Relaxed point defects in Sr2Fe2OSe2F2 (I4/mmm)

Each is one defect in a periodic cell, named by the atoms that it adds and removes. Nearby atoms may have rearranged, and its site needn't be the most stable one. Unless it was free, the lattice is the bulk crystal's, which may come from another functional.

One interstitial Be atom (BeF16Fe16O8Se16Sr16), relaxed in r2SCAN with the lattice free:
73
Lattice="2.0903 -6.0794 9.4401 -6.1188 2.0422 9.417 -12.2206 -12.1417 18.8208" pbc="T T T"
F -2.052 0.011 4.678
Sr -2.046 -1.993 6.158
Se -4.024 -4.095 7.565
Se -0.013 -4.068 7.597
Se -4.012 0.049 7.611
O -5.922 -2.089 9.136
Fe -4.069 -6.047 9.384
Fe -2.018 -4.084 9.41
Fe -3.96 -1.999 9.366
Fe -6.124 -0.041 9.434
Se -4.082 -4.039 11.187
Sr -6.069 -6.066 12.713
Sr -2.037 -6.055 12.731
Sr -6.016 -2.014 12.974
F -8.195 -6.036 14.01
F -6.096 -8.102 14.099
F -2.031 -4.041 14.133
F -8.166 -1.995 14.139
F -2.006 -8.088 14.157
F -4.049 -6.074 14.171
F -6.066 -4.092 14.224
Sr -8.258 -8.08 15.282
Sr -8.187 -4.061 15.518
Sr -4.025 -8.099 15.596
Sr -4.025 -4.075 15.679
Se -10.161 -10.117 16.968
Se -6.194 -10.027 17.014
Se -6.186 -6.189 16.988
Se -10.196 -6.048 16.999
Be -6.823 -8.1 17.942
O -8.138 -8.056 18.694
O -4.095 -4.079 18.666
Fe -10.229 -12.027 18.797
Fe -8.372 -10.164 18.833
Fe -3.986 -10.151 18.757
Fe -12.117 -10.132 18.754
Fe -10.251 -8.243 18.753
O -8.131 -4.055 18.845
Fe -6.06 -4.05 18.843
Fe -6.092 -12.129 18.864
Fe -8.225 -6.035 18.875
O -8.09 -12.146 18.971
Fe -5.367 -8.016 19.67
Se -10.227 -10.089 20.605
Se -10.201 -6.067 20.598
Se -6.013 -10.092 20.726
Se -6.099 -5.996 20.713
Sr -8.167 -12.135 22.014
Sr -12.215 -12.127 22.14
Sr -12.219 -8.074 22.084
Sr -8.13 -8.06 22.166
F -8.199 -14.159 23.449
F -14.304 -8.101 23.435
F -10.165 -12.124 23.524
F -12.21 -10.081 23.536
F -8.14 -10.12 23.5
F -12.193 -14.12 23.612
F -10.178 -8.073 23.554
Sr -14.28 -10.106 24.896
Sr -10.159 -14.127 25.04
Sr -10.155 -10.114 24.955
Se -12.233 -12.066 26.444
O -10.198 -14.133 28.137
Fe -12.186 -14.182 28.228
Fe -10.154 -12.13 28.218
O -10.176 -10.087 28.194
O -14.208 -14.152 28.253
Fe -14.238 -12.096 28.269
Se -12.169 -16.212 30.017
Se -16.355 -12.147 30.02
Se -12.164 -12.13 30.056
Sr -14.264 -14.181 31.472
F -16.21 -14.166 33.062
